Relaxed structures from a DFT study of the Σ39 (111) twist grain boundary in fcc Rh

They can include metastable forms and reference structures, such as a clean host or a free molecule. Learned potentials proposed many of the starting structures, and made any amorphous part.

One form of the boundary (Rh169), relaxed in r2SCAN:
169
Lattice="8.3915 4.8449 -0.0059 -8.3915 4.8449 0.0104 5.2225 1.4714 28.7413" pbc="T T T"
Rh 0 0 0
Rh 1.906 1.876 0.005
Rh -0.646 2.606 0
Rh -3.253 3.365 0.01
Rh 3.848 3.741 -0.002
Rh -1.318 5.234 0.01
Rh 5.812 5.589 0
Rh -3.876 5.962 0.006
Rh 0.618 7.097 0.005
Rh 0.43 1.489 2.207
Rh -2.149 2.232 2.19
Rh 2.367 3.357 2.19
Rh -0.216 4.096 2.192
Rh 6.887 4.472 2.207
Rh -2.798 4.845 2.201
Rh 4.301 5.216 2.189
Rh -5.384 5.59 2.19
Rh 1.724 5.962 2.189
Rh -0.859 6.713 2.19
Rh -3.44 7.455 2.193
Rh 3.655 7.828 2.192
Rh 1.075 8.573 2.207
Rh 3.441 2.228 4.373
Rh 0.868 2.984 4.395
Rh -1.716 3.719 4.376
Rh 5.372 4.105 4.396
Rh -4.314 4.471 4.377
Rh 2.797 4.845 4.389
Rh -6.895 5.229 4.409
Rh 0.209 5.596 4.371
Rh 7.311 5.949 4.408
Rh -2.363 6.345 4.377
Rh 4.742 6.711 4.372
Rh 2.15 7.445 4.395
Rh -0.417 8.203 4.408
Rh -0.642 2.611 6.517
Rh -3.219 3.378 6.55
Rh -1.315 5.214 6.549
Rh -1.941 7.829 6.519
Rh 2.581 8.94 6.52
Rh 1.952 1.895 6.619
Rh 3.856 3.691 6.556
Rh 1.266 4.505 6.553
Rh 5.776 5.588 6.622
Rh -3.855 5.942 6.55
Rh 3.267 6.34 6.552
Rh 0.664 7.053 6.617
Rh 8.392 4.845 6.665
Rh -2.783 4.843 8.792
Rh -0.174 5.591 8.848
Rh 1.068 1.098 8.921
Rh 3.655 1.882 8.852
Rh -0.843 2.98 8.95
Rh 1.752 3.681 8.91
Rh 4.348 4.503 8.915
Rh 6.924 5.204 8.921
Rh 2.338 6.341 8.916
Rh 4.954 7.053 8.851
Rh 0.443 8.223 8.922
Rh -2.139 7.452 8.952
Rh 3.029 8.938 8.952
Rh 0.657 2.603 11.085
Rh 3.255 3.358 11.079
Rh 5.831 4.094 11.087
Rh -1.282 4.482 11.065
Rh 8.407 4.842 11.12
Rh 1.302 5.201 11.079
Rh -5.791 5.591 11.091
Rh 3.876 5.967 11.08
Rh -3.222 6.321 11.068
Rh 6.465 6.708 11.081
Rh -0.628 7.072 11.083
Rh 1.953 7.829 11.089
Rh 4.548 8.565 11.069
Rh 2.17 2.235 13.27
Rh 4.747 2.977 13.271
Rh 7.328 3.719 13.282
Rh 0.226 4.096 13.272
Rh 2.809 4.841 13.282
Rh -4.286 5.212 13.272
Rh 5.393 5.588 13.272
Rh -1.707 5.96 13.271
Rh 7.973 6.338 13.283
Rh 0.877 6.705 13.276
Rh 3.462 7.45 13.277
Rh 6.04 8.198 13.27
Rh 1.528 9.318 13.284
Rh 3.667 1.857 15.461
Rh -0.845 2.977 15.475
Rh 1.732 3.725 15.469
Rh 4.318 4.47 15.469
Rh -2.778 4.837 15.463
Rh 6.901 5.215 15.475
Rh -0.199 5.586 15.474
Rh 9.48 5.962 15.474
Rh 2.386 6.334 15.464
Rh 4.969 7.079 15.474
Rh -2.134 7.456 15.464
Rh 0.447 8.198 15.475
Rh 3.025 8.939 15.476
Rh -3.212 6.333 17.625
Rh 0.647 2.609 17.677
Rh 3.242 3.346 17.656
Rh 5.822 4.102 17.663
Rh -1.27 4.466 17.665
Rh 8.416 4.854 17.678
Rh 1.319 5.207 17.666
Rh 10.985 5.583 17.654
Rh 3.893 5.974 17.667
Rh 6.477 6.692 17.681
Rh -0.636 7.08 17.659
Rh 1.939 7.816 17.667
Rh 4.537 8.572 17.66
Rh 2.166 2.237 19.794
Rh 4.751 2.951 19.824
Rh 7.333 3.723 19.794
Rh 2.857 4.834 19.829
Rh -1.729 5.971 19.825
Rh 0.847 6.671 19.831
Rh 3.442 7.493 19.835
Rh 6.038 8.194 19.796
Rh 4.126 10.076 19.824
Rh 0.24 4.122 19.895
Rh 5.369 5.583 19.898
Rh 1.539 9.292 19.893
Rh 7.978 6.332 19.954
Rh 4.531 4.122 22.129
Rh -0.582 5.586 22.123
Rh -3.198 6.33 22.08
Rh 3.242 9.28 22.127
Rh 2.614 2.235 22.226
Rh 7.136 3.346 22.226
Rh 1.928 4.834 22.194
Rh 9.05 5.233 22.196
Rh 6.51 5.961 22.196
Rh 3.929 6.67 22.192
Rh 1.339 7.484 22.19
Rh 8.414 7.796 22.196
Rh 5.837 8.564 22.228
Rh 5.612 2.972 24.337
Rh -2.117 5.226 24.338
Rh 12.09 5.946 24.337
Rh 3.045 3.729 24.351
Rh 0.452 4.463 24.373
Rh 7.558 4.829 24.369
Rh 4.986 5.579 24.375
Rh 2.398 6.33 24.357
Rh 9.508 6.704 24.369
Rh -0.177 7.069 24.35
Rh 6.91 7.455 24.37
Rh 4.326 8.19 24.35
Rh 1.753 8.947 24.373
Rh 4.12 2.601 26.539
Rh 7.992 6.33 26.545
Rh -1.692 6.702 26.539
Rh 4.765 9.685 26.539
Rh 1.539 3.347 26.553
Rh 8.635 3.719 26.553
Rh 6.054 4.461 26.556
Rh 3.47 5.213 26.557
Rh 10.579 5.585 26.555
Rh 0.893 5.959 26.556
Rh 5.41 7.078 26.554
Rh 2.828 7.818 26.556
Rh 7.343 8.943 26.556
Rh -0.617 5.586 28.746
Rh 6.513 5.941 28.736
Rh 8.448 7.809 28.736
Rh 3.289 9.299 28.741

One form of the boundary (Rh169), relaxed in r2SCAN:
169
Lattice="8.3915 4.8449 -0.0009 -8.3915 4.8449 0.0012 2.6092 0.0775 28.7424" pbc="T T T"
Rh -1.076 1.118 1.102
Rh 3.443 2.236 1.097
Rh 0.86 2.982 1.1
Rh -1.719 3.727 1.103
Rh 5.38 4.1 1.101
Rh -4.304 4.471 1.096
Rh 2.797 4.846 1.096
Rh -6.887 5.217 1.101
Rh 0.215 5.593 1.1
Rh -2.366 6.336 1.101
Rh 4.733 6.71 1.103
Rh 2.15 7.452 1.096
Rh -0.427 8.198 1.096
Rh 1.936 1.864 3.28
Rh -0.646 2.611 3.29
Rh -3.228 3.354 3.288
Rh 3.872 3.727 3.279
Rh -5.812 4.096 3.286
Rh 1.29 4.477 3.289
Rh 8.392 4.841 3.287
Rh -1.287 5.219 3.288
Rh 5.812 5.591 3.288
Rh -3.874 5.963 3.28
Rh 3.224 6.337 3.285
Rh 0.645 7.081 3.297
Rh -1.931 7.826 3.288
Rh 0.438 1.483 5.47
Rh -2.151 2.236 5.495
Rh 4.955 2.612 5.466
Rh 2.362 3.359 5.464
Rh -0.227 4.095 5.488
Rh 6.887 4.485 5.483
Rh -2.791 4.859 5.47
Rh 4.291 5.217 5.465
Rh -5.38 5.582 5.466
Rh 1.724 5.984 5.504
Rh -0.844 6.694 5.505
Rh 3.668 7.82 5.482
Rh 1.056 8.566 5.503
Rh -3.208 3.392 7.649
Rh 3.872 3.706 7.648
Rh -5.807 4.101 7.616
Rh 1.292 4.47 7.617
Rh -1.939 7.829 7.615
Rh 1.964 1.876 7.651
Rh -0.622 2.57 7.667
Rh 8.377 4.871 7.718
Rh -1.301 5.194 7.734
Rh 5.764 5.587 7.655
Rh -3.895 5.979 7.653
Rh 3.252 6.338 7.72
Rh 0.646 7.086 7.794
Rh 0.841 1.532 9.947
Rh 3.451 2.27 9.879
Rh 4.118 4.905 9.933
Rh 6.041 3.023 10.042
Rh -1.085 3.434 10.013
Rh 1.514 4.142 10.045
Rh -5.583 4.507 10.041
Rh -2.987 5.233 9.95
Rh 6.726 5.632 10.008
Rh -0.401 6.017 10.02
Rh 2.139 6.758 10.015
Rh 4.724 7.458 10.013
Rh 0.228 8.581 10.02
Rh 2.374 1.167 12.161
Rh -2.141 2.276 12.171
Rh 0.435 3.019 12.176
Rh 3.04 3.762 12.157
Rh -4.069 4.135 12.17
Rh 5.608 4.52 12.171
Rh -1.499 4.897 12.197
Rh 8.195 5.254 12.192
Rh 1.091 5.62 12.192
Rh 3.664 6.367 12.187
Rh -3.441 6.738 12.157
Rh -0.86 7.495 12.196
Rh 1.739 8.242 12.191
Rh 1.303 0.039 14.371
Rh -0.636 1.903 14.372
Rh 1.95 2.648 14.361
Rh 4.535 3.391 14.352
Rh -2.574 3.763 14.372
Rh 7.113 4.138 14.386
Rh 0.012 4.515 14.371
Rh 2.594 5.253 14.371
Rh -4.507 5.63 14.357
Rh 5.179 6.005 14.37
Rh -1.93 6.377 14.391
Rh 0.655 7.12 14.381
Rh 3.242 7.865 14.371
Rh 3.465 2.273 16.547
Rh 4.104 4.871 16.546
Rh 0.867 1.526 16.551
Rh 6.047 3.03 16.585
Rh -1.058 3.401 16.556
Rh 1.515 4.148 16.55
Rh -5.59 4.513 16.551
Rh -3.002 5.248 16.572
Rh 6.675 5.633 16.572
Rh -0.434 6.006 16.586
Rh 2.171 6.749 16.567
Rh 4.746 7.491 16.572
Rh 0.232 8.601 16.582
Rh 2.378 1.187 18.723
Rh -2.119 2.31 18.73
Rh 0.467 3.01 18.728
Rh 3.007 3.751 18.722
Rh -4.121 4.136 18.735
Rh 8.188 5.261 18.701
Rh 1.092 5.626 18.698
Rh 3.69 6.334 18.73
Rh -3.436 6.745 18.701
Rh 5.592 4.535 18.792
Rh -1.512 4.863 18.81
Rh 1.764 8.236 18.796
Rh -0.846 7.498 18.864
Rh 1.959 2.682 20.948
Rh -0.647 3.43 21.023
Rh 3.907 4.574 21.008
Rh -5.771 4.897 21.025
Rh 4.545 1.939 21.128
Rh 6.501 3.789 21.09
Rh -3.159 4.181 21.087
Rh 1.313 5.298 21.126
Rh 8.412 5.667 21.126
Rh -1.266 6.062 21.095
Rh 5.814 6.376 21.094
Rh 3.228 7.198 21.076
Rh 0.642 7.892 21.091
Rh 1.55 1.202 23.239
Rh 3.45 3.074 23.238
Rh 0.881 3.784 23.238
Rh 4.756 7.532 23.248
Rh -1.062 1.948 23.261
Rh 7.986 4.186 23.277
Rh -1.685 4.551 23.278
Rh 5.396 4.909 23.273
Rh -4.282 5.283 23.26
Rh 2.833 5.673 23.255
Rh 0.244 6.409 23.279
Rh -2.349 7.156 23.277
Rh 2.167 8.285 23.272
Rh 1.96 2.687 25.445
Rh 4.537 1.942 25.454
Rh -0.618 3.431 25.457
Rh 6.479 3.805 25.463
Rh -3.207 4.177 25.455
Rh 3.893 4.549 25.454
Rh -5.786 4.927 25.456
Rh 1.316 5.291 25.454
Rh 8.417 5.672 25.457
Rh -1.267 6.041 25.463
Rh 5.834 6.413 25.455
Rh 3.252 7.157 25.452
Rh 0.669 7.904 25.463
Rh 3.033 1.57 27.647
Rh 0.456 2.316 27.646
Rh -2.128 3.058 27.639
Rh 4.971 3.432 27.642
Rh 2.391 4.175 27.643
Rh 9.492 4.551 27.642
Rh -0.191 4.922 27.647
Rh 6.91 5.297 27.646
Rh -2.775 5.668 27.642
Rh 4.325 6.041 27.64
Rh 1.746 6.786 27.642
Rh -0.837 7.532 27.646
Rh 3.682 8.65 27.641

One form of the boundary (Rh156), relaxed in r2SCAN:
156
Lattice="8.3915 4.8449 0.0054 -8.3915 4.8449 0.0049 3.1822 0.3693 26.5495" pbc="T T T"
Rh -0.325 1.332 0.002
Rh 2.695 2.052 2.182
Rh 0.103 2.798 2.182
Rh -2.476 3.542 2.193
Rh 4.627 3.914 2.197
Rh -5.055 4.283 2.19
Rh 2.046 4.662 2.192
Rh -7.64 5.027 2.184
Rh -0.539 5.403 2.189
Rh 6.558 5.777 2.191
Rh -3.12 6.151 2.186
Rh 3.982 6.521 2.195
Rh 1.4 7.265 2.193
Rh -1.182 8.012 2.183
Rh 1.182 1.679 4.345
Rh -1.405 2.431 4.387
Rh -3.968 3.152 4.402
Rh 3.131 3.54 4.389
Rh 0.539 4.285 4.371
Rh 7.641 4.66 4.371
Rh -2.06 5.036 4.389
Rh 5.036 5.4 4.403
Rh -4.628 5.777 4.371
Rh 2.48 6.169 4.403
Rh -0.105 6.88 4.388
Rh -2.679 7.653 4.39
Rh 1.826 8.751 4.385
Rh 0.763 0.213 6.54
Rh 2.663 2.045 6.549
Rh 0.122 2.777 6.548
Rh -5.057 4.286 6.518
Rh 2.045 4.657 6.518
Rh 6.564 5.777 6.518
Rh -2.459 3.569 6.635
Rh 4.644 3.884 6.645
Rh -0.548 5.361 6.56
Rh -3.148 6.179 6.557
Rh 1.364 7.269 6.631
Rh -1.141 8.024 6.564
Rh 3.978 6.522 6.687
Rh 1.162 1.689 8.781
Rh -0.792 3.579 8.836
Rh 0.502 8.74 8.837
Rh 3.774 2.44 8.85
Rh -3.374 2.788 8.923
Rh 6.282 3.194 8.912
Rh 1.808 4.301 8.947
Rh -5.295 4.672 8.945
Rh 4.379 5.069 8.932
Rh -2.706 5.375 8.914
Rh 6.968 5.786 8.948
Rh -0.099 6.193 8.908
Rh 2.483 6.904 8.927
Rh 2.66 1.329 11.065
Rh -1.845 2.435 11.078
Rh 0.723 3.172 11.059
Rh 3.311 3.926 11.087
Rh -3.792 4.297 11.089
Rh 5.898 4.672 11.097
Rh -1.195 5.048 11.073
Rh 8.491 5.414 11.058
Rh 1.378 5.79 11.088
Rh 3.959 6.538 11.125
Rh -3.148 6.892 11.081
Rh -0.569 7.66 11.078
Rh 2.018 8.401 11.078
Rh 1.592 0.199 13.275
Rh -0.337 2.056 13.258
Rh 2.238 2.802 13.273
Rh 4.818 3.548 13.27
Rh -2.284 3.926 13.26
Rh 7.406 4.299 13.274
Rh 0.303 4.675 13.26
Rh 2.88 5.413 13.289
Rh -4.223 5.788 13.275
Rh 5.467 6.161 13.289
Rh -1.635 6.539 13.279
Rh 0.945 7.285 13.276
Rh 3.52 8.031 13.291
Rh -0.776 3.549 15.424
Rh 1.165 1.686 15.471
Rh 3.752 2.427 15.472
Rh 6.331 3.195 15.468
Rh 1.805 4.297 15.461
Rh -5.308 4.673 15.491
Rh 4.378 5.039 15.476
Rh -2.715 5.415 15.452
Rh 6.975 5.79 15.46
Rh -0.128 6.162 15.462
Rh 2.46 6.915 15.49
Rh 5.028 7.652 15.471
Rh 0.524 8.758 15.484
Rh 0.7 3.184 17.622
Rh 3.282 3.894 17.641
Rh -3.785 4.301 17.602
Rh 5.889 4.712 17.635
Rh -1.196 5.018 17.617
Rh 8.478 5.415 17.604
Rh 1.375 5.786 17.602
Rh -3.098 6.893 17.637
Rh 6.557 7.299 17.626
Rh 2.681 1.347 17.712
Rh 3.975 6.508 17.713
Rh -0.59 7.647 17.699
Rh 2.021 8.398 17.768
Rh 1.819 2.818 19.918
Rh -0.795 3.565 19.862
Rh -1.461 6.203 19.904
Rh 5.642 6.518 19.914
Rh 4.324 2.063 19.985
Rh 6.331 3.908 19.992
Rh -3.381 4.31 20.031
Rh 3.731 4.726 19.989
Rh 1.138 5.43 20.031
Rh 8.24 5.801 20.031
Rh 3.062 7.31 20.001
Rh 0.52 8.042 20
Rh 2.42 9.874 20.009
Rh 0.703 3.919 22.146
Rh -1.853 4.687 22.146
Rh 7.151 6.935 22.147
Rh 1.357 1.336 22.164
Rh 5.862 2.434 22.159
Rh 3.288 3.207 22.161
Rh 7.811 4.31 22.178
Rh 5.243 5.051 22.16
Rh -4.458 5.428 22.178
Rh 2.644 5.802 22.178
Rh 0.052 6.547 22.16
Rh 4.588 7.656 22.162
Rh 2.001 8.409 22.204
Rh 4.365 2.076 24.366
Rh 1.783 2.822 24.356
Rh -0.798 3.566 24.354
Rh 6.303 3.936 24.363
Rh -3.375 4.31 24.358
Rh 3.722 4.684 24.36
Rh 10.823 5.06 24.365
Rh 1.137 5.425 24.357
Rh 8.239 5.804 24.359
Rh -1.444 6.173 24.352
Rh 5.659 6.545 24.356
Rh 3.08 7.289 24.367
Rh 0.488 8.035 24.367
Rh 0.276 2.452 26.549
Rh 7.378 2.792 26.55
Rh 2.212 4.282 26.547
Rh 9.312 4.656 26.549
Rh -0.37 5.027 26.549
Rh 6.735 5.43 26.549
Rh -2.946 5.8 26.55
Rh 1.569 6.889 26.549
Rh 6.089 8.005 26.55
Rh 3.508 8.755 26.547
Rh 4.796 3.567 26.55
Rh 4.153 6.175 26.551
